Relaxed structures from a DFT study of H2Se adsorbed on amorphous Al2O3 with 7.2 OH per nm²

They can include metastable forms and reference structures, such as a clean host or a free molecule. Learned potentials proposed many of the starting structures, and made any amorphous part.

A slab (Al36H16O61Se), relaxed in r2SCAN+rVV10 with the first 52 atoms held:
114
Lattice="10.3634 0 0 -0.0736 10.699 0 0 0 29" pbc="T T F"
H 0.559 4.656 5
H 9.607 0.713 5.199
H 5.632 10.403 5.731
O 0.467 5.129 5.829
O 9.748 10.666 5.761
H 9.216 6.821 6.071
O 5.081 10.394 6.52
H 5.85 3.325 6.611
H 1.074 0.032 6.696
O 8.667 6.339 6.703
O 9.895 2.857 6.856
O 7.309 9.059 6.923
O 7.394 1.112 7.008
O 5.21 2.731 7.013
O 2.407 3.369 7.13
Al 9.449 4.684 7.081
Al 1.776 5.05 7.104
O 2.843 6.349 7.106
Al 8.641 10.293 7.097
O 1.708 0.529 7.281
Al 1.059 2.227 7.485
Al 5.694 1.061 7.626
O 7.882 4.029 7.639
O 9.609 8.793 7.656
Al 8.473 2.212 7.85
Al 5.698 9.097 7.78
Al 8.071 7.673 7.858
O 3.776 9.044 8.201
Al 3.864 3.176 8.336
O 0.419 4.942 8.326
O 9.387 0.712 8.424
Al 3.141 7.388 8.432
O 4.031 1.361 8.509
O 6.329 7.542 8.528
Al 2.936 10.63 8.5
O 5.972 10.427 8.972
Al 6.879 4.149 9.114
O 0.801 2.328 9.245
O 5.134 4.168 9.174
Al 10.305 8.272 9.16
O 1.593 7.613 9.329
O 9.011 7.104 9.36
O 7.605 2.534 9.503
O 2.728 4.054 9.619
Al 0.226 0.58 9.739
O 4.096 6.629 9.674
Al 0.954 4.024 9.782
O 1.936 10.629 9.955
O 7.274 5.504 10.122
Al 5.875 6.843 10.183
O 9.971 9.604 10.252
Al 4.009 4.947 10.604
Al 5.893 10.118 10.642
Al 8.886 5.94 10.715
O 10.05 4.546 10.954
Al 8.022 1.815 11.084
Al 1.992 7.265 11.079
O 9.75 1.327 11.216
O 6.374 8.444 11.197
O 4.392 10.534 11.499
O 6.893 0.554 11.576
O 2.478 5.647 11.567
O 5.234 5.974 11.618
O 0.268 7.423 11.658
Al 2.557 10.394 11.685
O 4.518 3.561 11.759
Al 10.097 9.126 11.897
O 2.743 8.53 12.056
O 7.654 3.119 12.183
O 2.312 1.428 12.325
O 8.605 5.935 12.532
O 0.886 10.223 12.529
Al 0.409 1.203 12.712
Al 3.501 2.587 12.829
Al 6.024 3.335 12.766
Al 9.643 4.362 12.809
Al 7.066 8.486 12.878
Al 5.351 0.23 13.04
O 8.815 8.635 12.963
Al 2.27 5.35 13.309
Al 5.143 6.133 13.322
O 0.294 2.909 13.366
Al 9.965 7.025 13.439
O 5.08 1.91 13.494
O 0.55 5.497 13.526
H 1.241 3.254 13.659
O 2.626 3.732 13.801
O 6.489 7.143 13.839
O 6.621 9.981 13.782
O 9.426 0.906 13.942
O 6.037 4.7 13.899
O 3.502 6.558 13.877
Al 2.858 8.326 13.924
O 3.892 9.982 13.905
Al 7.625 5.626 14.237
O 1 8.034 14.154
O 8.657 4.131 14.346
Al 8.055 10.632 14.636
Al 9.167 2.506 14.853
O 8.92 6.779 14.942
H 3.905 10.041 14.877
H 0.86 8.308 15.069
O 7.609 1.546 15.334
H 8.639 7.632 15.338
O 3.012 8.598 15.689
O 8.482 9.415 15.803
H 6.923 1.768 15.962
H 3.086 7.844 16.271
O 9.985 2.557 16.371
H 0.401 3.102 16.481
H 8.988 9.681 16.572
H 6.085 4.32 16.989
H 8.192 4.412 17.036
Se 7.09 5.388 16.998

A slab (Al36H16O61Se), relaxed in r2SCAN+rVV10 with the first 52 atoms held:
114
Lattice="10.3634 0 0 -0.0736 10.699 0 0 0 29" pbc="T T F"
H 0.559 4.656 5
H 9.607 0.713 5.199
H 5.632 10.403 5.731
O 0.467 5.129 5.829
O 9.748 10.666 5.761
H 9.216 6.821 6.071
O 5.081 10.394 6.52
H 5.85 3.325 6.611
H 1.074 0.032 6.696
O 8.667 6.339 6.703
O 9.895 2.857 6.856
O 7.309 9.059 6.923
O 7.394 1.112 7.008
O 5.21 2.731 7.013
O 2.407 3.369 7.13
Al 9.449 4.684 7.081
Al 1.776 5.05 7.104
O 2.843 6.349 7.106
Al 8.641 10.293 7.097
O 1.708 0.529 7.281
Al 1.059 2.227 7.485
Al 5.694 1.061 7.626
O 7.882 4.029 7.639
O 9.609 8.793 7.656
Al 8.473 2.212 7.85
Al 5.698 9.097 7.78
Al 8.071 7.673 7.858
O 3.776 9.044 8.201
Al 3.864 3.176 8.336
O 0.419 4.942 8.326
O 9.387 0.712 8.424
Al 3.141 7.388 8.432
O 4.031 1.361 8.509
O 6.329 7.542 8.528
Al 2.936 10.63 8.5
O 5.972 10.427 8.972
Al 6.879 4.149 9.114
O 0.801 2.328 9.245
O 5.134 4.168 9.174
Al 10.305 8.272 9.16
O 1.593 7.613 9.329
O 9.011 7.104 9.36
O 7.605 2.534 9.503
O 2.728 4.054 9.619
Al 0.226 0.58 9.739
O 4.096 6.629 9.674
Al 0.954 4.024 9.782
O 1.936 10.629 9.955
O 7.274 5.504 10.122
Al 5.875 6.843 10.183
O 9.971 9.604 10.252
Al 4.009 4.947 10.604
Al 5.891 10.121 10.642
Al 8.887 5.939 10.716
O 10.048 4.545 10.955
Al 8.024 1.818 11.087
Al 1.99 7.265 11.08
O 9.749 1.327 11.212
O 6.375 8.448 11.195
O 4.391 10.531 11.501
O 6.888 0.561 11.578
O 2.477 5.647 11.566
O 5.234 5.972 11.614
O 0.264 7.418 11.655
Al 2.555 10.393 11.687
O 4.52 3.56 11.758
Al 10.097 9.123 11.897
O 2.739 8.529 12.062
O 7.663 3.123 12.191
O 2.31 1.426 12.326
O 8.6 5.928 12.537
O 0.882 10.223 12.533
Al 0.402 1.204 12.711
Al 3.5 2.586 12.828
Al 6.025 3.332 12.766
Al 9.63 4.357 12.815
Al 7.067 8.492 12.876
Al 5.353 0.232 13.04
O 8.816 8.63 12.963
Al 2.266 5.345 13.306
Al 5.14 6.135 13.314
O 0.288 2.911 13.355
Al 9.96 7.022 13.44
O 5.08 1.91 13.493
O 0.547 5.497 13.526
H 1.23 3.252 13.656
O 2.625 3.731 13.799
O 6.483 7.148 13.828
O 6.623 9.985 13.787
O 9.408 0.911 13.927
O 6.034 4.701 13.895
O 3.498 6.554 13.875
Al 2.858 8.325 13.932
O 3.892 9.98 13.909
Al 7.624 5.632 14.241
O 0.995 8.036 14.158
O 8.656 4.133 14.378
Al 8.05 10.643 14.645
Al 9.181 2.504 14.868
O 8.915 6.779 14.943
H 3.892 10.081 14.876
H 0.793 8.427 15.016
H 8.638 7.627 15.344
O 7.621 1.548 15.367
O 3.044 8.592 15.691
O 8.497 9.429 15.813
H 7.003 1.756 16.067
O 10.105 2.455 16.318
H 2.834 7.883 16.297
H 0.404 3.121 16.494
H 5.403 6.227 16.554
H 9.02 9.719 16.564
Se 6.609 5.446 16.847
H 7.237 6.605 17.487

A slab (Al36H16O61Se), relaxed in r2SCAN+rVV10 with the first 52 atoms held:
114
Lattice="10.3634 0 0 -0.0736 10.699 0 0 0 29" pbc="T T F"
H 0.559 4.656 5
H 9.607 0.713 5.199
H 5.632 10.403 5.731
O 0.467 5.129 5.829
O 9.748 10.666 5.761
H 9.216 6.821 6.071
O 5.081 10.394 6.52
H 5.85 3.325 6.611
H 1.074 0.032 6.696
O 8.667 6.339 6.703
O 9.895 2.857 6.856
O 7.309 9.059 6.923
O 7.394 1.112 7.008
O 5.21 2.731 7.013
O 2.407 3.369 7.13
Al 9.449 4.684 7.081
Al 1.776 5.05 7.104
O 2.843 6.349 7.106
Al 8.641 10.293 7.097
O 1.708 0.529 7.281
Al 1.059 2.227 7.485
Al 5.694 1.061 7.626
O 7.882 4.029 7.639
O 9.609 8.793 7.656
Al 8.473 2.212 7.85
Al 5.698 9.097 7.78
Al 8.071 7.673 7.858
O 3.776 9.044 8.201
Al 3.864 3.176 8.336
O 0.419 4.942 8.326
O 9.387 0.712 8.424
Al 3.141 7.388 8.432
O 4.031 1.361 8.509
O 6.329 7.542 8.528
Al 2.936 10.63 8.5
O 5.972 10.427 8.972
Al 6.879 4.149 9.114
O 0.801 2.328 9.245
O 5.134 4.168 9.174
Al 10.305 8.272 9.16
O 1.593 7.613 9.329
O 9.011 7.104 9.36
O 7.605 2.534 9.503
O 2.728 4.054 9.619
Al 0.226 0.58 9.739
O 4.096 6.629 9.674
Al 0.954 4.024 9.782
O 1.936 10.629 9.955
O 7.274 5.504 10.122
Al 5.875 6.843 10.183
O 9.971 9.604 10.252
Al 4.009 4.947 10.604
Al 5.911 10.12 10.637
Al 8.889 5.937 10.698
O 10.053 4.551 10.956
Al 8.021 1.818 11.085
Al 1.98 7.266 11.083
O 9.748 1.332 11.213
O 6.377 8.438 11.181
O 4.403 10.53 11.464
O 6.923 0.539 11.571
O 2.463 5.645 11.566
O 5.234 5.968 11.62
O 0.257 7.434 11.677
Al 2.568 10.392 11.722
O 4.497 3.576 11.778
Al 10.084 9.137 11.901
O 2.739 8.514 12.061
O 7.629 3.118 12.186
O 2.287 1.454 12.29
O 8.605 5.938 12.51
O 0.88 10.225 12.539
Al 0.408 1.208 12.706
Al 3.47 2.596 12.839
Al 6.002 3.335 12.772
Al 9.668 4.374 12.808
Al 7.043 8.499 12.861
Al 5.287 0.231 13.032
O 8.794 8.653 12.974
Al 2.256 5.36 13.311
Al 5.114 6.135 13.324
O 0.277 2.915 13.353
O 5.061 1.913 13.486
O 0.537 5.521 13.541
Al 9.952 7.05 13.467
H 1.224 3.255 13.676
O 2.594 3.741 13.807
O 6.476 7.14 13.8
O 6.542 9.972 13.77
O 3.671 10.114 13.793
O 9.403 0.901 13.932
O 6.037 4.71 13.917
O 3.481 6.564 13.875
Al 2.836 8.351 13.939
Al 7.627 5.637 14.087
O 0.972 8.055 14.192
O 8.642 4.149 14.346
H 3.412 10.561 14.628
Al 8.002 10.635 14.603
Al 9.126 2.502 14.805
O 8.839 6.749 14.941
H 0.813 8.38 15.087
O 7.562 1.557 15.285
H 8.547 7.596 15.339
O 3.073 8.587 15.679
H 6.791 1.827 15.785
O 8.438 9.412 15.759
H 1.388 1.822 16.234
O 10.113 2.498 16.239
H 3.085 7.798 16.222
Se 2.827 1.384 16.342
H 8.743 9.67 16.63
H 10.265 3.336 16.679
H 2.47 0.063 16.868
